Relaxed structures from a DFT study of Ta at the Σ5 (001) twist grain boundary in bcc Mo

They can include metastable forms and reference structures, such as a clean host or a free molecule. Learned potentials proposed many of the starting structures, and made any amorphous part.

A slab (Mo163Ta), relaxed in r2SCAN with the first 32 atoms held:
164
Lattice="9.9636 0 0 0 9.9636 0 0 0 38.3" pbc="T T F"
Mo 6.091 0.108 15.738
Mo 8.925 0.887 15.743
Mo 5.013 2.987 15.703
Mo 1.109 5.09 15.738
Mo 3.943 5.869 15.743
Mo 0.031 7.969 15.703
Mo 1.841 2.189 15.95
Mo 8.189 3.787 15.952
Mo 6.823 7.171 15.95
Mo 3.207 8.769 15.952
Mo 3.747 1.057 17.239
Mo 6.282 4.921 17.241
Mo 8.729 6.039 17.239
Mo 1.3 9.903 17.241
Mo 6.525 2.136 17.725
Mo 3.495 3.86 17.706
Mo 1.543 7.118 17.725
Mo 8.477 8.842 17.706
Mo 9.441 1.721 18.032
Mo 0.591 4.265 18.031
Mo 4.458 6.703 18.032
Mo 5.572 9.247 18.031
Mo 1.653 2.368 19.405
Mo 8.374 3.621 19.4
Mo 6.635 7.35 19.405
Mo 3.392 8.603 19.4
Mo 7.506 0.505 19.589
Mo 4.61 1.551 19.585
Mo 5.417 4.436 19.588
Mo 2.524 5.487 19.589
Mo 9.592 6.533 19.585
Mo 0.435 9.418 19.588
Mo 8.779 1.11 6.5
Mo 2.245 1.885 6.504
Mo 4.792 3.1 6.502
Mo 8.226 3.881 6.504
Mo 0.805 5.091 6.501
Mo 4.242 5.868 6.501
Mo 6.785 7.079 6.504
Mo 0.255 7.859 6.502
Mo 2.803 9.075 6.504
Mo 6.232 9.85 6.5
Mo 1.016 0.008 7.944
Mo 4.031 0.988 7.944
Mo 6.992 1.999 7.941
Mo 0.047 2.98 7.94
Mo 3.007 3.991 7.943
Mo 6.024 4.974 7.946
Mo 8.987 5.985 7.946
Mo 2.04 6.968 7.943
Mo 5 7.979 7.94
Mo 8.019 8.96 7.941
Mo 6.013 0.001 9.538
Mo 8.998 0.994 9.538
Mo 2.028 1.992 9.55
Mo 5.011 2.988 9.534
Mo 8.006 3.983 9.549
Mo 1.025 4.986 9.538
Mo 4.023 5.973 9.538
Mo 7.005 6.976 9.549
Mo 0.037 7.971 9.534
Mo 3.02 8.967 9.55
Mo 4.014 0.996 11.111
Mo 7.005 1.995 11.098
Mo 0.034 2.988 11.098
Mo 3.023 3.982 11.099
Mo 6.017 4.98 11.109
Mo 8.995 5.979 11.109
Mo 2.025 6.977 11.099
Mo 5.014 7.971 11.098
Mo 8.007 8.965 11.098
Mo 1.033 9.962 11.11
Mo 6.012 0.007 12.674
Mo 8.999 0.988 12.675
Mo 2.017 1.996 12.721
Mo 5.014 2.99 12.665
Mo 8.016 3.981 12.721
Mo 1.025 4.992 12.673
Mo 4.022 5.967 12.674
Mo 6.996 6.978 12.721
Mo 0.034 7.969 12.665
Mo 3.031 8.962 12.721
Mo 7.006 2.013 14.229
Mo 0.033 2.987 14.222
Mo 3.025 3.965 14.23
Mo 2.024 6.994 14.23
Mo 5.016 7.972 14.222
Mo 8.007 8.947 14.229
Mo 1.072 0.006 14.261
Mo 3.976 0.988 14.26
Mo 6.051 4.991 14.26
Mo 8.961 5.968 14.259
Mo 2.524 0.502 21.054
Mo 9.502 1.535 21.057
Mo 6.527 2.492 21.067
Mo 3.5 3.496 21.067
Mo 0.529 4.454 21.055
Mo 7.504 5.484 21.055
Mo 4.52 6.517 21.056
Mo 1.545 7.474 21.068
Mo 8.482 8.476 21.065
Mo 5.511 9.435 21.056
Mo 1.529 2.485 22.621
Mo 8.501 3.5 22.622
Mo 6.511 7.468 22.62
Mo 3.518 8.481 22.622
Mo 7.506 0.502 22.658
Mo 4.519 1.5 22.659
Mo 5.511 4.489 22.657
Mo 2.524 5.483 22.658
Mo 9.501 6.481 22.659
Mo 0.529 9.469 22.657
Mo 2.523 0.5 24.2
Mo 9.499 1.502 24.202
Mo 6.513 2.494 24.198
Mo 3.517 3.488 24.207
Mo 0.533 4.486 24.198
Mo 7.505 5.479 24.2
Mo 4.517 6.484 24.198
Mo 1.531 7.478 24.199
Mo 8.501 8.469 24.203
Mo 5.516 9.468 24.197
Mo 7.506 0.506 25.8
Mo 4.524 1.498 25.803
Mo 1.53 2.49 25.781
Mo 8.503 3.488 25.792
Mo 5.519 4.484 25.799
Mo 2.524 5.481 25.804
Mo 9.508 6.478 25.805
Mo 6.513 7.478 25.782
Mo 3.515 8.471 25.796
Mo 0.532 9.464 25.796
Mo 2.528 0.491 27.346
Mo 6.51 2.494 27.318
Mo 3.525 3.484 27.349
Mo 0.535 4.501 27.343
Mo 7.508 5.465 27.348
Mo 4.506 6.479 27.344
Mo 1.528 7.482 27.322
Mo 8.513 8.464 27.344
Mo 5.518 9.477 27.341
Mo 9.491 1.497 27.365
Mo 1.532 2.491 28.904
Mo 6.51 7.469 28.9
Mo 7.486 0.504 28.972
Mo 4.532 1.515 28.984
Mo 8.494 3.478 28.973
Mo 5.529 4.481 28.98
Mo 2.505 5.496 28.983
Mo 9.512 6.493 28.989
Mo 3.519 8.45 28.985
Mo 0.561 9.439 28.965
Mo 6.525 2.508 30.32
Mo 1.532 7.471 30.326
Mo 2.523 0.647 30.425
Mo 3.408 3.502 30.425
Mo 0.537 4.336 30.428
Mo 7.513 5.616 30.425
Mo 4.645 6.468 30.423
Mo 8.368 8.487 30.424
Mo 5.501 9.338 30.417
Ta 9.58 1.455 30.535
Mo 1.628 2.542 31.84
Mo 6.511 7.475 31.808

A slab (Mo163Ta), relaxed in r2SCAN with the first 32 atoms held:
164
Lattice="9.9636 0 0 0 9.9636 0 0 0 38.3" pbc="T T F"
Mo 6.091 0.108 15.738
Mo 8.925 0.887 15.743
Mo 5.013 2.987 15.703
Mo 1.109 5.09 15.738
Mo 3.943 5.869 15.743
Mo 0.031 7.969 15.703
Mo 1.841 2.189 15.95
Mo 8.189 3.787 15.952
Mo 6.823 7.171 15.95
Mo 3.207 8.769 15.952
Mo 3.747 1.057 17.239
Mo 6.282 4.921 17.241
Mo 8.729 6.039 17.239
Mo 1.3 9.903 17.241
Mo 6.525 2.136 17.725
Mo 3.495 3.86 17.706
Mo 1.543 7.118 17.725
Mo 8.477 8.842 17.706
Mo 9.441 1.721 18.032
Mo 0.591 4.265 18.031
Mo 4.458 6.703 18.032
Mo 5.572 9.247 18.031
Mo 1.653 2.368 19.405
Mo 8.374 3.621 19.4
Mo 6.635 7.35 19.405
Mo 3.392 8.603 19.4
Mo 7.506 0.505 19.589
Mo 4.61 1.551 19.585
Mo 5.417 4.436 19.588
Mo 2.524 5.487 19.589
Mo 9.592 6.533 19.585
Mo 0.435 9.418 19.588
Ta 9.089 1.166 6.414
Mo 1.922 1.769 6.506
Mo 5.11 3.226 6.497
Mo 7.885 3.774 6.506
Mo 1.134 5.215 6.493
Mo 3.9 5.759 6.494
Mo 7.116 7.191 6.503
Mo 9.856 7.751 6.502
Mo 3.166 9.173 6.499
Mo 5.914 9.716 6.499
Mo 4.035 1.008 7.94
Mo 0.046 3.012 7.949
Mo 3.022 3.975 7.943
Mo 6.014 5.005 7.947
Mo 2.03 6.988 7.94
Mo 5.003 7.955 7.947
Mo 7 1.988 7.951
Mo 8.993 5.966 7.951
Mo 8.013 8.984 7.964
Mo 1.031 9.951 7.952
Mo 6.004 0.003 9.542
Mo 9.004 0.997 9.527
Mo 2.027 1.99 9.548
Mo 5.023 2.993 9.53
Mo 1.027 4.978 9.529
Mo 4.014 5.968 9.534
Mo 7.01 6.985 9.549
Mo 0.032 7.962 9.539
Mo 3.019 8.974 9.546
Mo 8.003 3.982 9.551
Mo 1.035 0.001 11.116
Mo 4.014 0.999 11.108
Mo 7.006 1.996 11.105
Mo 0.034 2.989 11.105
Mo 3.021 3.982 11.099
Mo 6.015 4.981 11.112
Mo 8.997 5.976 11.113
Mo 2.026 6.982 11.1
Mo 5.018 7.973 11.104
Mo 8.009 8.964 11.11
Mo 6.008 0.007 12.675
Mo 9.002 0.988 12.673
Mo 2.016 1.994 12.718
Mo 5.018 2.99 12.663
Mo 8.014 3.979 12.721
Mo 1.028 4.989 12.67
Mo 4.019 5.967 12.674
Mo 6.998 6.981 12.721
Mo 0.031 7.968 12.665
Mo 3.031 8.964 12.719
Mo 7.006 2.014 14.233
Mo 0.034 2.989 14.225
Mo 3.025 3.966 14.232
Mo 2.025 6.995 14.233
Mo 5.016 7.97 14.226
Mo 8.007 8.947 14.234
Mo 1.072 0.011 14.262
Mo 3.977 0.985 14.259
Mo 6.05 4.989 14.263
Mo 8.96 5.97 14.262
Mo 2.523 0.504 21.051
Mo 9.501 1.536 21.055
Mo 6.526 2.494 21.066
Mo 3.499 3.496 21.064
Mo 0.528 4.455 21.054
Mo 7.504 5.486 21.051
Mo 4.519 6.518 21.054
Mo 1.545 7.475 21.066
Mo 8.481 8.478 21.064
Mo 5.51 9.437 21.055
Mo 1.528 2.488 22.621
Mo 8.499 3.503 22.622
Mo 6.51 7.47 22.621
Mo 3.517 8.485 22.622
Mo 7.503 0.505 22.658
Mo 4.517 1.502 22.658
Mo 5.509 4.49 22.658
Mo 2.522 5.486 22.658
Mo 9.499 6.484 22.658
Mo 0.527 9.472 22.658
Mo 2.521 0.503 24.197
Mo 9.496 1.506 24.197
Mo 6.511 2.498 24.196
Mo 3.518 3.491 24.203
Mo 0.531 4.489 24.196
Mo 7.503 5.484 24.197
Mo 4.515 6.488 24.197
Mo 1.53 7.479 24.196
Mo 8.499 8.473 24.203
Mo 5.513 9.471 24.196
Mo 7.502 0.508 25.804
Mo 4.522 1.503 25.803
Mo 1.528 2.497 25.782
Mo 8.497 3.492 25.795
Mo 5.511 4.488 25.802
Mo 2.52 5.49 25.804
Mo 9.504 6.484 25.803
Mo 6.51 7.479 25.782
Mo 3.515 8.474 25.795
Mo 0.53 9.47 25.802
Mo 2.522 0.495 27.344
Mo 9.487 1.502 27.342
Mo 6.509 2.498 27.317
Mo 3.529 3.493 27.345
Mo 0.53 4.501 27.341
Mo 7.503 5.477 27.344
Mo 4.505 6.484 27.342
Mo 1.527 7.479 27.317
Mo 8.511 8.475 27.345
Mo 5.512 9.483 27.341
Mo 1.526 2.496 28.899
Mo 6.508 7.478 28.899
Mo 7.484 0.514 28.982
Mo 4.525 1.522 28.984
Mo 8.492 3.475 28.982
Mo 5.531 4.481 28.982
Mo 2.502 5.496 28.982
Mo 9.507 6.504 28.984
Mo 3.51 8.457 28.982
Mo 0.549 9.463 28.982
Mo 6.509 2.5 30.324
Mo 1.526 7.482 30.324
Mo 2.534 0.635 30.422
Mo 9.627 1.488 30.421
Mo 3.389 3.509 30.423
Mo 0.513 4.361 30.42
Mo 7.516 5.616 30.422
Mo 4.645 6.47 30.421
Mo 8.371 8.49 30.423
Mo 5.495 9.342 30.419
Mo 1.526 2.501 31.806
Mo 6.508 7.482 31.806

A slab (Mo163Ta), relaxed in r2SCAN with the first 32 atoms held:
164
Lattice="9.9636 0 0 0 9.9636 0 0 0 38.3" pbc="T T F"
Mo 6.091 0.108 15.738
Mo 8.925 0.887 15.743
Mo 5.013 2.987 15.703
Mo 1.109 5.09 15.738
Mo 3.943 5.869 15.743
Mo 0.031 7.969 15.703
Mo 1.841 2.189 15.95
Mo 8.189 3.787 15.952
Mo 6.823 7.171 15.95
Mo 3.207 8.769 15.952
Mo 3.747 1.057 17.239
Mo 6.282 4.921 17.241
Mo 8.729 6.039 17.239
Mo 1.3 9.903 17.241
Mo 6.525 2.136 17.725
Mo 3.495 3.86 17.706
Mo 1.543 7.118 17.725
Mo 8.477 8.842 17.706
Mo 9.441 1.721 18.032
Mo 0.591 4.265 18.031
Mo 4.458 6.703 18.032
Mo 5.572 9.247 18.031
Mo 1.653 2.368 19.405
Mo 8.374 3.621 19.4
Mo 6.635 7.35 19.405
Mo 3.392 8.603 19.4
Mo 7.506 0.505 19.589
Mo 4.61 1.551 19.585
Mo 5.417 4.436 19.588
Mo 2.524 5.487 19.589
Mo 9.592 6.533 19.585
Mo 0.435 9.418 19.588
Mo 8.779 1.109 6.5
Mo 2.245 1.884 6.504
Mo 4.792 3.099 6.502
Mo 8.226 3.88 6.504
Mo 0.806 5.09 6.501
Mo 4.242 5.867 6.501
Mo 6.786 7.077 6.504
Mo 0.256 7.858 6.501
Mo 2.803 9.074 6.504
Mo 6.232 9.849 6.5
Mo 1.016 0.007 7.944
Mo 4.032 0.987 7.944
Mo 6.993 1.999 7.941
Mo 0.047 2.98 7.94
Mo 3.008 3.99 7.943
Mo 6.025 4.974 7.946
Mo 8.987 5.984 7.946
Mo 2.04 6.968 7.943
Mo 5.001 7.979 7.94
Mo 8.019 8.959 7.941
Mo 6.013 0.001 9.538
Mo 8.999 0.994 9.538
Mo 5.011 2.988 9.534
Mo 8.007 3.983 9.549
Mo 1.025 4.986 9.538
Mo 4.023 5.973 9.538
Mo 7.005 6.976 9.549
Mo 0.037 7.971 9.534
Mo 2.028 1.991 9.55
Mo 3.02 8.967 9.55
Mo 4.015 0.996 11.111
Mo 7.005 1.994 11.098
Mo 0.034 2.988 11.098
Mo 3.024 3.982 11.099
Mo 6.017 4.98 11.109
Mo 8.995 5.979 11.109
Mo 2.025 6.977 11.099
Mo 5.015 7.97 11.098
Mo 8.007 8.964 11.098
Mo 1.034 9.962 11.111
Mo 6.013 0.007 12.674
Mo 9 0.988 12.675
Mo 2.017 1.996 12.721
Mo 5.014 2.99 12.665
Mo 8.016 3.981 12.721
Mo 1.026 4.992 12.673
Mo 4.023 5.967 12.674
Mo 6.996 6.978 12.721
Mo 0.035 7.969 12.665
Mo 3.031 8.962 12.721
Mo 7.006 2.013 14.229
Mo 0.033 2.987 14.222
Mo 3.026 3.965 14.23
Mo 2.024 6.994 14.23
Mo 5.016 7.972 14.222
Mo 8.007 8.947 14.229
Mo 1.072 0.007 14.261
Mo 3.976 0.988 14.26
Mo 6.051 4.99 14.26
Mo 8.961 5.968 14.259
Mo 2.522 0.504 21.053
Mo 9.499 1.535 21.057
Mo 6.526 2.493 21.068
Mo 3.501 3.496 21.066
Mo 0.528 4.454 21.056
Mo 7.505 5.485 21.054
Mo 4.519 6.519 21.056
Mo 1.544 7.475 21.068
Mo 8.481 8.478 21.066
Mo 5.51 9.438 21.057
Mo 1.528 2.488 22.621
Mo 8.498 3.504 22.621
Mo 6.51 7.469 22.62
Mo 3.517 8.485 22.621
Mo 7.504 0.506 22.658
Mo 4.519 1.501 22.658
Mo 5.508 4.488 22.657
Mo 2.522 5.487 22.658
Mo 9.5 6.483 22.657
Mo 0.527 9.471 22.657
Mo 2.521 0.503 24.2
Mo 9.496 1.504 24.2
Mo 6.511 2.498 24.198
Mo 3.518 3.494 24.206
Mo 0.531 4.489 24.198
Mo 7.505 5.485 24.2
Mo 4.515 6.489 24.199
Mo 1.529 7.479 24.203
Mo 8.499 8.472 24.205
Mo 5.511 9.471 24.199
Mo 7.505 0.508 25.804
Mo 4.522 1.499 25.803
Mo 1.528 2.497 25.783
Mo 8.497 3.495 25.795
Mo 5.508 4.488 25.803
Mo 2.518 5.489 25.797
Mo 9.504 6.487 25.795
Mo 6.51 7.479 25.783
Mo 3.515 8.471 25.788
Mo 0.532 9.47 25.795
Mo 2.522 0.5 27.344
Mo 9.488 1.495 27.344
Mo 6.509 2.498 27.326
Mo 3.528 3.5 27.347
Mo 0.53 4.495 27.34
Mo 7.51 5.477 27.347
Mo 4.511 6.484 27.342
Mo 1.527 7.48 27.345
Mo 8.505 8.474 27.344
Mo 5.505 9.482 27.344
Mo 1.526 2.496 28.901
Mo 6.508 7.478 28.901
Mo 7.479 0.513 28.987
Mo 4.523 1.526 28.989
Mo 8.495 3.47 28.987
Mo 5.537 4.482 28.988
Mo 2.514 5.478 28.965
Mo 9.489 6.492 28.965
Mo 3.528 8.467 28.965
Mo 0.537 9.481 28.964
Mo 6.511 2.5 30.332
Mo 2.53 0.621 30.419
Mo 9.627 1.501 30.426
Mo 3.388 3.495 30.429
Mo 0.521 4.375 30.416
Mo 7.505 5.617 30.429
Mo 4.631 6.475 30.418
Ta 1.522 7.484 30.425
Mo 8.383 8.485 30.42
Mo 5.511 9.342 30.426
Mo 1.526 2.5 31.804
Mo 6.507 7.482 31.804

A slab (Mo163Ta), relaxed in r2SCAN with the first 32 atoms held:
164
Lattice="9.9636 0 0 0 9.9636 0 0 0 38.3" pbc="T T F"
Mo 6.091 0.108 15.738
Mo 8.925 0.887 15.743
Mo 5.013 2.987 15.703
Mo 1.109 5.09 15.738
Mo 3.943 5.869 15.743
Mo 0.031 7.969 15.703
Mo 1.841 2.189 15.95
Mo 8.189 3.787 15.952
Mo 6.823 7.171 15.95
Mo 3.207 8.769 15.952
Mo 3.747 1.057 17.239
Mo 6.282 4.921 17.241
Mo 8.729 6.039 17.239
Mo 1.3 9.903 17.241
Mo 6.525 2.136 17.725
Mo 3.495 3.86 17.706
Mo 1.543 7.118 17.725
Mo 8.477 8.842 17.706
Mo 9.441 1.721 18.032
Mo 0.591 4.265 18.031
Mo 4.458 6.703 18.032
Mo 5.572 9.247 18.031
Mo 1.653 2.368 19.405
Mo 8.374 3.621 19.4
Mo 6.635 7.35 19.405
Mo 3.392 8.603 19.4
Mo 7.506 0.505 19.589
Mo 4.61 1.551 19.585
Mo 5.417 4.436 19.588
Mo 2.524 5.487 19.589
Mo 9.592 6.533 19.585
Mo 0.435 9.418 19.588
Ta 4.841 3.074 6.413
Mo 8.777 1.113 6.499
Mo 2.24 1.881 6.506
Mo 8.225 3.862 6.504
Mo 0.794 5.092 6.494
Mo 4.251 5.885 6.503
Mo 6.796 7.114 6.501
Mo 0.251 7.85 6.494
Mo 2.785 9.057 6.5
Mo 6.256 9.873 6.5
Mo 1.008 0.008 7.944
Mo 0.042 2.983 7.944
Mo 8.987 5.984 7.945
Mo 2.034 6.979 7.946
Mo 4.998 7.992 7.937
Mo 8.021 8.959 7.947
Mo 4.021 0.991 7.954
Mo 6.988 2.006 7.963
Mo 2.998 4.002 7.95
Mo 6.022 4.987 7.953
Mo 6.011 0.001 9.542
Mo 8.991 1 9.536
Mo 5.008 2.994 9.524
Mo 1.034 4.986 9.53
Mo 4.022 5.98 9.537
Mo 7 6.976 9.546
Mo 0.039 7.971 9.532
Mo 3.018 8.976 9.547
Mo 2.026 1.995 9.551
Mo 8.011 3.989 9.555
Mo 1.034 0.002 11.111
Mo 4.012 1 11.116
Mo 7.004 2 11.108
Mo 0.033 2.992 11.1
Mo 3.022 3.985 11.105
Mo 6.012 4.985 11.115
Mo 8.991 5.983 11.112
Mo 2.024 6.978 11.101
Mo 5.012 7.974 11.097
Mo 8.005 8.971 11.102
Mo 6.012 0.009 12.675
Mo 8.998 0.991 12.674
Mo 2.017 1.999 12.72
Mo 5.013 2.992 12.663
Mo 8.016 3.983 12.721
Mo 1.027 4.994 12.669
Mo 4.023 5.97 12.671
Mo 6.995 6.979 12.718
Mo 0.034 7.971 12.665
Mo 3.031 8.966 12.72
Mo 7.005 2.014 14.233
Mo 0.033 2.989 14.223
Mo 3.025 3.967 14.231
Mo 2.022 6.995 14.232
Mo 5.016 7.974 14.223
Mo 8.007 8.949 14.232
Mo 1.073 0.007 14.263
Mo 3.974 0.99 14.262
Mo 6.051 4.992 14.262
Mo 8.959 5.971 14.263
Mo 2.522 0.504 21.052
Mo 9.5 1.536 21.055
Mo 6.526 2.493 21.066
Mo 3.499 3.496 21.064
Mo 0.528 4.455 21.055
Mo 7.504 5.485 21.051
Mo 4.518 6.518 21.054
Mo 1.544 7.475 21.066
Mo 8.481 8.478 21.064
Mo 5.51 9.437 21.055
Mo 1.527 2.488 22.621
Mo 8.499 3.503 22.622
Mo 6.509 7.47 22.621
Mo 3.517 8.484 22.622
Mo 7.503 0.505 22.658
Mo 4.517 1.502 22.659
Mo 5.508 4.49 22.658
Mo 2.521 5.486 22.658
Mo 9.498 6.483 22.659
Mo 0.526 9.472 22.658
Mo 2.52 0.502 24.197
Mo 9.496 1.506 24.197
Mo 6.51 2.498 24.196
Mo 3.517 3.491 24.203
Mo 0.53 4.489 24.196
Mo 7.502 5.484 24.197
Mo 4.514 6.488 24.197
Mo 1.529 7.479 24.196
Mo 8.498 8.473 24.203
Mo 5.512 9.471 24.196
Mo 7.5 0.508 25.804
Mo 4.521 1.503 25.803
Mo 1.527 2.497 25.782
Mo 8.496 3.492 25.796
Mo 5.51 4.488 25.802
Mo 2.519 5.489 25.804
Mo 9.502 6.484 25.803
Mo 6.508 7.479 25.782
Mo 3.514 8.474 25.796
Mo 0.528 9.47 25.803
Mo 2.52 0.495 27.345
Mo 9.485 1.502 27.342
Mo 6.508 2.497 27.317
Mo 3.528 3.493 27.345
Mo 0.528 4.501 27.341
Mo 7.502 5.476 27.344
Mo 4.504 6.484 27.342
Mo 1.526 7.479 27.317
Mo 8.509 8.474 27.345
Mo 5.51 9.483 27.341
Mo 1.524 2.496 28.9
Mo 6.506 7.478 28.9
Mo 7.482 0.514 28.982
Mo 4.523 1.522 28.984
Mo 8.491 3.475 28.983
Mo 5.53 4.481 28.982
Mo 2.501 5.495 28.982
Mo 9.505 6.504 28.984
Mo 3.509 8.457 28.983
Mo 0.548 9.463 28.982
Mo 6.508 2.499 30.324
Mo 1.527 7.481 30.324
Mo 2.535 0.635 30.422
Mo 9.624 1.487 30.421
Mo 3.387 3.508 30.424
Mo 0.514 4.362 30.42
Mo 7.516 5.617 30.422
Mo 4.642 6.469 30.421
Mo 8.368 8.491 30.424
Mo 5.496 9.344 30.42
Mo 1.524 2.499 31.805
Mo 6.505 7.481 31.805
